Relaxed crystal structures

Sc2MgGeP4 (R-3m), relaxed in r2SCAN+rVV10:
{"group": "R-3m", "cell": {"a": 3.746, "c": 36.203}, "sites": [["Sc", "6c", 0, 0, 0.4151], ["Mg", "3a", 0, 0, 0], ["Ge", "3b", 0, 0, 0.5], ["P", "6c", 0, 0, 0.1292], ["P", "6c", 0, 0, 0.29]]}

Sc2MgGeP4 (P3m1), relaxed in r2SCAN+rVV10:
{"group": "P3m1", "cell": {"a": 3.811, "c": 12.918}, "sites": [["P", "1a", 0, 0, 0], ["Sc", "1c", "2/3", "1/3", 0.1071], ["P", "1b", "1/3", "2/3", 0.2265], ["Sc", "1a", 0, 0, 0.3425], ["P", "1c", "2/3", "1/3", 0.4622], ["Mg", "1b", "1/3", "2/3", 0.5521], ["P", "1b", "1/3", "2/3", 0.7519], ["Ge", "1a", 0, 0, 0.8286]]}

Sc2MgGeP4 (P21), relaxed in r2SCAN+rVV10:
{"group": "P2_1", "cell": {"a": 6.68, "b": 7.86, "c": 6.295, "beta": 85.69}, "sites": [["Sc", "2a", -0.0143, 0, 0.0333], ["Sc", "2a", 0.4936, 0.2356, 0.0026], ["Ge", "2a", 0.3632, 0.0023, 0.6154], ["Mg", "2a", 0.8719, 0.2168, 0.5872], ["P", "2a", 0.3202, -0.0185, 0.2522], ["P", "2a", 0.3278, 0.4778, 0.2457], ["P", "2a", 0.8173, 0.2749, 0.2111], ["P", "2a", 0.8162, 0.728, 0.2241]]}

ScMgGeP3 (R3m), relaxed in r2SCAN+rVV10:
{"group": "R3m", "cell": {"a": 3.84, "c": 29.525}, "sites": [["P", "3a", 0, 0, 0], ["Sc", "3a", 0, 0, 0.7132], ["P", "3a", 0, 0, 0.4323], ["Mg", "3a", 0, 0, 0.1375], ["P", "3a", 0, 0, 0.225], ["Ge", "3a", 0, 0, 0.9249]]}

Sc2MgGeP4 (Pm), relaxed in r2SCAN+rVV10:
{"group": "Pm", "cell": {"a": 6.729, "b": 3.798, "c": 63.387, "beta": 91.81}, "sites": [["P", "1a", 0, 0, 0], ["P", "1b", 0.509, 0.5, 0.0004], ["P", "1a", 0.3549, 0, 0.0456], ["P", "1b", 0.8576, 0.5, 0.0458], ["P", "1a", 0.7053, 0, 0.0931], ["P", "1b", 0.2058, 0.5, 0.0932], ["P", "1a", 0.0544, 0, 0.1406], ["P", "1b", 0.5545, 0.5, 0.1406], ["P", "1a", 0.4033, 0, 0.1881], ["P", "1b", 0.9033, 0.5, 0.1881], ["P", "1a", 0.7522, 0, 0.2356], ["P", "1b", 0.2523, 0.5, 0.2356], ["P", "1a", 0.1011, 0, 0.2831], ["P", "1b", 0.6012, 0.5, 0.2831], ["P", "1a", 0.4501, 0, 0.3306], ["P", "1b", 0.9502, 0.5, 0.3306], ["P", "1a", 0.7991, 0, 0.378], ["P", "1b", 0.2992, 0.5, 0.378], ["P", "1a", 0.1479, 0, 0.4255], ["P", "1b", 0.6482, 0.5, 0.4255], ["P", "1a", 0.4949, 0, 0.4733], ["P", "1b", 0.9988, 0.5, 0.473], ["Sc", "1a", 0.6808, 0, 0.0222], ["Sc", "1b", 0.1814, 0.5, 0.0216], ["Sc", "1a", 0.0313, 0, 0.0694], ["Sc", "1b", 0.5306, 0.5, 0.0694], ["Sc", "1a", 0.38, 0, 0.1169], ["Sc", "1b", 0.88, 0.5, 0.1169], ["Sc", "1a", 0.7289, 0, 0.1644], ["Sc", "1b", 0.2289, 0.5, 0.1644], ["Sc", "1a", 0.0778, 0, 0.2119], ["Sc", "1b", 0.5778, 0.5, 0.2119], ["Sc", "1a", 0.4267, 0, 0.2594], ["Sc", "1b", 0.9267, 0.5, 0.2594], ["Sc", "1a", 0.7757, 0, 0.3068], ["Sc", "1b", 0.2757, 0.5, 0.3068], ["Sc", "1a", 0.1246, 0, 0.3544], ["Sc", "1b", 0.6246, 0.5, 0.3544], ["Sc", "1a", 0.4734, 0, 0.402], ["Sc", "1b", 0.9736, 0.5, 0.402], ["Sc", "1a", 0.8219, 0, 0.4498], ["Sc", "1b", 0.323, 0.5, 0.4498], ["Mg", "1a", 0.1682, 0, 0.4931], ["Mg", "1b", 0.6756, 0.5, 0.4923], ["P", "1a", 0.1734, 0, 0.5334], ["P", "1b", 0.6853, 0.5, 0.5314], ["Mg", "1a", 0.5219, 0, 0.5486], ["Ge", "1b", -0.0011, 0.5, 0.5451], ["P", "1a", 0.5508, 0, 0.5881], ["P", "1b", 0.0323, 0.5, 0.5823], ["Mg", "1a", 0.2029, 0, 0.5996], ["Ge", "1b", 0.7321, 0.5, 0.5982], ["P", "1a", 0.2188, 0, 0.6394], ["P", "1b", 0.7403, 0.5, 0.6352], ["Mg", "1a", 0.5728, 0, 0.6514], ["Ge", "1b", 0.0496, 0.5, 0.6507], ["P", "1a", 0.5863, 0, 0.6914], ["P", "1b", 0.0649, 0.5, 0.6876], ["Mg", "1a", 0.2411, 0, 0.7039], ["Ge", "1b", 0.7625, 0.5, 0.7026], ["P", "1a", 0.2494, 0, 0.7437], ["P", "1b", 0.7686, 0.5, 0.7396], ["Mg", "1a", 0.6025, 0, 0.7559], ["Ge", "1b", 0.0794, 0.5, 0.7548], ["P", "1a", 0.6156, 0, 0.7957], ["P", "1b", 0.0946, 0.5, 0.7918], ["Mg", "1a", 0.2704, 0, 0.8082], ["Ge", "1b", 0.7922, 0.5, 0.8068], ["P", "1a", 0.2825, 0, 0.8481], ["P", "1b", 0.7994, 0.5, 0.8438], ["Mg", "1a", 0.6362, 0, 0.8605], ["Ge", "1b", 0.1103, 0.5, 0.8589], ["P", "1a", 0.6517, 0, 0.9005], ["P", "1b", 0.1232, 0.5, 0.896], ["Mg", "1a", 0.3037, 0, 0.911], ["Ge", "1b", 0.8237, 0.5, 0.9118], ["P", "1a", 0.3229, 0, 0.9505], ["P", "1b", 0.8321, 0.5, 0.9497], ["Ge", "1a", 1.0066, 0, 0.9653], ["Ge", "1b", 0.4917, 0.5, 0.9656]]}

Sc2MgGeP4 (Pc), relaxed in r2SCAN+rVV10:
{"group": "Pc", "cell": {"a": 31.708, "b": 7.733, "c": 6.619, "beta": 91}, "sites": [["P", "2a", 0.0016, 0.872, -0.0021], ["P", "2a", 0, 0.3775, 0], ["Sc", "2a", 0.0439, 0.8747, 0.6652], ["Sc", "2a", 0.0442, 0.3757, 0.6695], ["P", "2a", 0.0917, 0.8752, 0.3369], ["P", "2a", 0.0917, 0.3746, 0.3378], ["Sc", "2a", 0.1389, 0.8751, 0.0071], ["Sc", "2a", 0.1388, 0.375, 0.0075], ["P", "2a", 0.1864, 0.8749, 0.6776], ["P", "2a", 0.1864, 0.375, 0.6776], ["Sc", "2a", 0.2337, 0.8749, 0.3477], ["Sc", "2a", 0.2337, 0.3751, 0.3478], ["P", "2a", 0.281, 0.875, 0.0181], ["P", "2a", 0.281, 0.375, 0.018], ["Sc", "2a", 0.3288, 0.8749, 0.6884], ["Sc", "2a", 0.3288, 0.3751, 0.6882], ["P", "2a", 0.3757, 0.8751, 0.3586], ["P", "2a", 0.3757, 0.375, 0.3583], ["Sc", "2a", 0.4243, 0.8749, 0.0294], ["Sc", "2a", 0.4242, 0.3749, 0.0284], ["P", "2a", 0.4709, 0.8743, 0.7016], ["P", "2a", 0.4707, 0.3766, 0.6964], ["Mg", "2a", 0.5092, 0.8717, 0.369], ["Mg", "2a", 0.511, 0.3768, 0.3662], ["P", "2a", 0.5869, 0.8644, 0.3769], ["P", "2a", 0.5916, 0.3818, 0.3574], ["Mg", "2a", 0.6181, 0.8803, 0.0399], ["Ge", "2a", 0.6141, 0.3723, 0.0272], ["P", "2a", 0.6984, 0.8848, 1.0095], ["P", "2a", 0.689, 0.3687, 0.0295], ["Ge", "2a", 0.7186, 0.8695, 0.6786], ["Mg", "2a", 0.7214, 0.3774, 0.6918], ["P", "2a", 0.7932, 0.8573, 0.6611], ["P", "2a", 0.8014, 0.384, 0.6353], ["Mg", "2a", 0.822, 0.8799, 0.3197], ["Ge", "2a", 0.8243, 0.379, 0.3091], ["P", "2a", 0.9014, 0.8798, 0.3229], ["P", "2a", 0.9002, 0.3687, 0.3204], ["Ge", "2a", 0.9323, 0.881, -0.0049], ["Ge", "2a", 0.9303, 0.3703, -0.0149]]}

Sc2MgGeP4 (Pm), relaxed in r2SCAN+rVV10:
{"group": "Pm", "cell": {"a": 6.491, "b": 3.779, "c": 65.553, "beta": 90.41}, "sites": [["Mg", "1a", 0.787, 0, 0.0185], ["P", "1a", 0.1852, 0, 0.0206], ["Ge", "1b", 0.2947, 0.5, 0.0389], ["P", "1b", 0.6526, 0.5, 0.0389], ["P", "1b", 0.1561, 0.5, 0.0711], ["Ge", "1b", 0.798, 0.5, 0.0711], ["P", "1a", 0.6904, 0, 0.0896], ["Mg", "1a", 0.3003, 0, 0.0913], ["Mg", "1a", 0.804, 0, 0.1268], ["P", "1a", 0.1937, 0, 0.1288], ["Ge", "1b", 0.304, 0.5, 0.1473], ["P", "1b", 0.6619, 0.5, 0.1468], ["P", "1b", 0.1646, 0.5, 0.1796], ["Ge", "1b", 0.8059, 0.5, 0.1788], ["P", "1a", 0.6957, 0, 0.197], ["Mg", "1a", 0.3054, 0, 0.2004], ["Mg", "1a", 0.8161, 0, 0.2335], ["P", "1a", 0.2014, 0, 0.2387], ["P", "1b", 0.6692, 0.5, 0.2522], ["Ge", "1b", 0.3145, 0.5, 0.2573], ["Ge", "1b", 0.8224, 0.5, 0.2835], ["P", "1b", 0.1808, 0.5, 0.2905], ["P", "1a", 0.6722, 0, 0.2997], ["Sc", "1a", 0.314, 0, 0.3191], ["Mg", "1b", 0.8156, 0.5, 0.3271], ["P", "1a", 0.0005, 0, 0.3448], ["P", "1b", 0.4712, 0.5, 0.3434], ["Sc", "1a", 0.652, 0, 0.3673], ["Sc", "1b", 0.1557, 0.5, 0.368], ["P", "1a", 0.3246, 0, 0.3913], ["P", "1b", 0.8193, 0.5, 0.3906], ["Sc", "1a", 0.9895, 0, 0.4143], ["Sc", "1b", 0.4901, 0.5, 0.4143], ["P", "1a", 0.6585, 0, 0.4376], ["P", "1b", 0.157, 0.5, 0.4375], ["Sc", "1a", 0.3257, 0, 0.4609], ["Sc", "1b", 0.8256, 0.5, 0.4609], ["P", "1a", 0.9937, 0, 0.4842], ["P", "1b", 0.4933, 0.5, 0.4842], ["Sc", "1a", 0.6615, 0, 0.5075], ["Sc", "1b", 0.1614, 0.5, 0.5075], ["P", "1a", 0.3293, 0, 0.5308], ["P", "1b", 0.8292, 0.5, 0.5308], ["Sc", "1a", -0.0029, 0, 0.5541], ["Sc", "1b", 0.4971, 0.5, 0.5541], ["P", "1a", 0.6649, 0, 0.5774], ["P", "1b", 0.165, 0.5, 0.5774], ["Sc", "1a", 0.3327, 0, 0.6007], ["Sc", "1b", 0.8329, 0.5, 0.6007], ["P", "1a", 0.0005, 0, 0.624], ["P", "1b", 0.5009, 0.5, 0.6241], ["Sc", "1a", 0.6685, 0, 0.6473], ["Sc", "1b", 0.1686, 0.5, 0.6474], ["P", "1a", 0.3357, 0, 0.6706], ["P", "1b", 0.8373, 0.5, 0.6708], ["Sc", "1a", 0.0047, 0, 0.694], ["Sc", "1b", 0.5042, 0.5, 0.6939], ["P", "1a", 0.6697, 0, 0.717], ["P", "1b", 0.1749, 0.5, 0.7176], ["Sc", "1a", 0.3423, 0, 0.7409], ["Sc", "1b", 0.8386, 0.5, 0.7402], ["P", "1a", -0.0062, 0, 0.7634], ["P", "1b", 0.5231, 0.5, 0.7649], ["Mg", "1b", 0.1787, 0.5, 0.7811], ["Sc", "1a", 0.6803, 0, 0.7891], ["P", "1a", 0.3221, 0, 0.8086], ["P", "1b", 0.8135, 0.5, 0.8177], ["Ge", "1b", 0.1719, 0.5, 0.8247], ["Ge", "1b", 0.6798, 0.5, 0.851], ["P", "1b", 0.3251, 0.5, 0.856], ["P", "1a", 0.7931, 0, 0.8696], ["Mg", "1a", 0.1783, 0, 0.8748], ["Mg", "1a", 0.6888, 0, 0.9077], ["P", "1a", 0.2987, 0, 0.9113], ["Ge", "1b", 0.1877, 0.5, 0.9294], ["P", "1b", 0.8294, 0.5, 0.9285], ["P", "1b", 0.3329, 0.5, 0.9615], ["Ge", "1b", 0.6904, 0.5, 0.9609], ["P", "1a", 0.8002, 0, 0.9792], ["Mg", "1a", 0.1977, 0, 0.9816]]}

Sc2MgGeP4 (Pm), relaxed in r2SCAN+rVV10:
{"group": "Pm", "cell": {"a": 6.494, "b": 3.778, "c": 58.684, "beta": 87.57}, "sites": [["P", "1a", 0.38, 0, 0], ["P", "1b", 0.8462, 0.5, 0.0011], ["Ge", "1a", 0.045, 0, 0.0118], ["Mg", "1a", 0.5541, 0, 0.0382], ["P", "1a", 0.94, 0, 0.0499], ["P", "1b", 0.4318, 0.5, 0.0646], ["Ge", "1b", 0.0766, 0.5, 0.068], ["Ge", "1b", 0.5547, 0.5, 0.1011], ["P", "1b", 0.9122, 0.5, 0.1032], ["P", "1a", 0.4386, 0, 0.122], ["Mg", "1a", 0.0487, 0, 0.1253], ["Mg", "1a", 0.5303, 0, 0.1642], ["P", "1a", 0.9196, 0, 0.1666], ["Ge", "1b", 1.0212, 0.5, 0.1872], ["P", "1b", 0.3795, 0.5, 0.1869], ["P", "1b", 0.8657, 0.5, 0.2231], ["Ge", "1b", 0.5075, 0.5, 0.223], ["P", "1a", 0.3908, 0, 0.2436], ["Mg", "1a", 0.9998, 0, 0.2457], ["Mg", "1a", 0.4854, 0, 0.2854], ["P", "1a", 0.8739, 0, 0.2875], ["Ge", "1b", 0.975, 0.5, 0.3083], ["P", "1b", 0.333, 0.5, 0.3076], ["P", "1b", 0.8193, 0.5, 0.3444], ["Ge", "1b", 0.4611, 0.5, 0.3435], ["P", "1a", 0.3416, 0, 0.3638], ["Mg", "1a", 0.9495, 0, 0.3677], ["Mg", "1a", 0.4431, 0, 0.4046], ["P", "1a", 0.8255, 0, 0.4103], ["P", "1b", 0.2862, 0.5, 0.4255], ["Ge", "1b", 0.9292, 0.5, 0.4312], ["Ge", "1b", 0.4235, 0.5, 0.4605], ["P", "1b", 0.7783, 0.5, 0.4683], ["P", "1a", 0.2649, 0, 0.4785], ["Sc", "1a", 0.8972, 0, 0.5003], ["Mg", "1b", 0.3947, 0.5, 0.5093], ["P", "1a", 0.5711, 0, 0.529], ["P", "1b", 0.0423, 0.5, 0.5274], ["Sc", "1a", 0.2112, 0, 0.5542], ["Sc", "1b", 0.7147, 0.5, 0.555], ["P", "1a", 0.872, 0, 0.5809], ["P", "1b", 0.3671, 0.5, 0.5802], ["Sc", "1a", 0.5255, 0, 0.6067], ["Sc", "1b", 0.026, 0.5, 0.6068], ["P", "1a", 0.183, 0, 0.6328], ["P", "1b", 0.6814, 0.5, 0.6326], ["Sc", "1a", 0.8385, 0, 0.6588], ["Sc", "1b", 0.3385, 0.5, 0.6588], ["P", "1a", 0.4951, 0, 0.6849], ["P", "1b", 0.9945, 0.5, 0.6848], ["Sc", "1a", 0.1512, 0, 0.7109], ["Sc", "1b", 0.651, 0.5, 0.7109], ["P", "1a", 0.8076, 0, 0.737], ["P", "1b", 0.3072, 0.5, 0.7369], ["Sc", "1a", 0.4637, 0, 0.763], ["Sc", "1b", 0.9636, 0.5, 0.763], ["P", "1a", 0.1202, 0, 0.7891], ["P", "1b", 0.6197, 0.5, 0.789], ["Sc", "1a", 0.7762, 0, 0.8151], ["Sc", "1b", 0.2762, 0.5, 0.8151], ["P", "1a", 0.433, 0, 0.8413], ["P", "1b", 0.9319, 0.5, 0.8411], ["Sc", "1a", 0.0883, 0, 0.8672], ["Sc", "1b", 0.5891, 0.5, 0.8672], ["P", "1a", 0.7466, 0, 0.8936], ["P", "1b", 0.2434, 0.5, 0.8931], ["Sc", "1a", 0.3999, 0, 0.9191], ["Sc", "1b", 0.9026, 0.5, 0.9197], ["P", "1a", 0.0624, 0, 0.9465], ["P", "1b", 0.5529, 0.5, 0.9447], ["Mg", "1a", 0.7068, 0, 0.9679], ["Sc", "1b", 0.2275, 0.5, 0.9715]]}

Sc2MgGeP4 (P2/m), relaxed in r2SCAN+rVV10:
{"group": "P2/m", "cell": {"a": 6.488, "b": 3.781, "c": 65.228, "beta": 87.12}, "sites": [["Sc", "1a", 0, 0, 0], ["Sc", "1e", 0.5, 0.5, 0], ["P", "2m", 0.6543, 0, 0.0235], ["P", "2n", 0.1543, 0.5, 0.0234], ["Sc", "2m", 0.3087, 0, 0.0469], ["Sc", "2n", 0.8086, 0.5, 0.0469], ["P", "2m", 0.9631, 0, 0.0704], ["P", "2n", 0.4628, 0.5, 0.0703], ["Sc", "2m", 0.6173, 0, 0.0938], ["Sc", "2n", 0.1173, 0.5, 0.0938], ["P", "2m", 0.272, 0, 0.1173], ["P", "2n", 0.7711, 0.5, 0.1172], ["Sc", "2m", 0.9255, 0, 0.1407], ["Sc", "2n", 0.4263, 0.5, 0.1407], ["P", "2m", 0.5817, 0, 0.1644], ["P", "2n", 0.0787, 0.5, 0.164], ["Sc", "2m", 0.2332, 0, 0.1874], ["Sc", "2n", 0.7359, 0.5, 0.188], ["P", "2m", 0.8936, 0, 0.2121], ["P", "2n", 0.3844, 0.5, 0.2105], ["Mg", "2m", 0.5363, 0, 0.2313], ["Sc", "2n", 0.0572, 0.5, 0.2345], ["P", "2m", 0.208, 0, 0.2602], ["P", "2n", 0.6729, 0.5, 0.2613], ["Ge", "2m", 0.8719, 0, 0.2708], ["Mg", "2m", 0.3804, 0, 0.2945], ["P", "2m", 0.7651, 0, 0.3051], ["P", "2n", 0.2562, 0.5, 0.3183], ["Ge", "2n", 0.9006, 0.5, 0.3213], ["Ge", "2n", 0.3763, 0.5, 0.3511], ["P", "2n", 0.7337, 0.5, 0.3531], ["P", "2m", 0.2587, 0, 0.3699], ["Mg", "2m", 0.8685, 0, 0.3729], ["Mg", "2m", 0.3473, 0, 0.4079], ["P", "2m", 0.7366, 0, 0.4101], ["Ge", "2n", 0.8373, 0.5, 0.4286], ["P", "2n", 0.1955, 0.5, 0.4284], ["P", "2n", 0.6777, 0.5, 0.4609], ["Ge", "2n", 0.3198, 0.5, 0.4608], ["P", "2m", 0.2025, 0, 0.4793], ["Mg", "2m", 0.8037, 0, 0.4813]]}

Sc2MgGeP4 (P21/m), relaxed in r2SCAN+rVV10:
{"group": "P2_1/m", "cell": {"a": 6.51, "b": 3.751, "c": 25.417, "beta": 95.79}, "sites": [["Sc", "2e", 0.0344, 0.25, 0.3801], ["Sc", "2e", 0.1623, 0.25, 0.741], ["Sc", "2e", 0.4628, 0.25, 0.6217], ["Sc", "2e", 0.7487, 0.25, 0.5001], ["Mg", "2e", 0.2191, 0.25, 0.8718], ["Mg", "2e", 0.3125, 0.25, 0.2674], ["Ge", "2e", 0.1704, 0.25, 0.0577], ["Ge", "2e", 0.2736, 0.25, 0.1532], ["P", "2e", 0.1091, 0.25, 0.5599], ["P", "2e", 0.3947, 0.25, 0.4387], ["P", "2e", 0.5279, 0.25, 0.8155], ["P", "2e", 0.6707, 0.25, 0.9786], ["P", "2e", 0.6814, 0.25, 0.3152], ["P", "2e", 0.8175, 0.25, 0.0599], ["P", "2e", 0.8248, 0.25, 0.6792], ["P", "2e", 0.9669, 0.25, 0.1931]]}
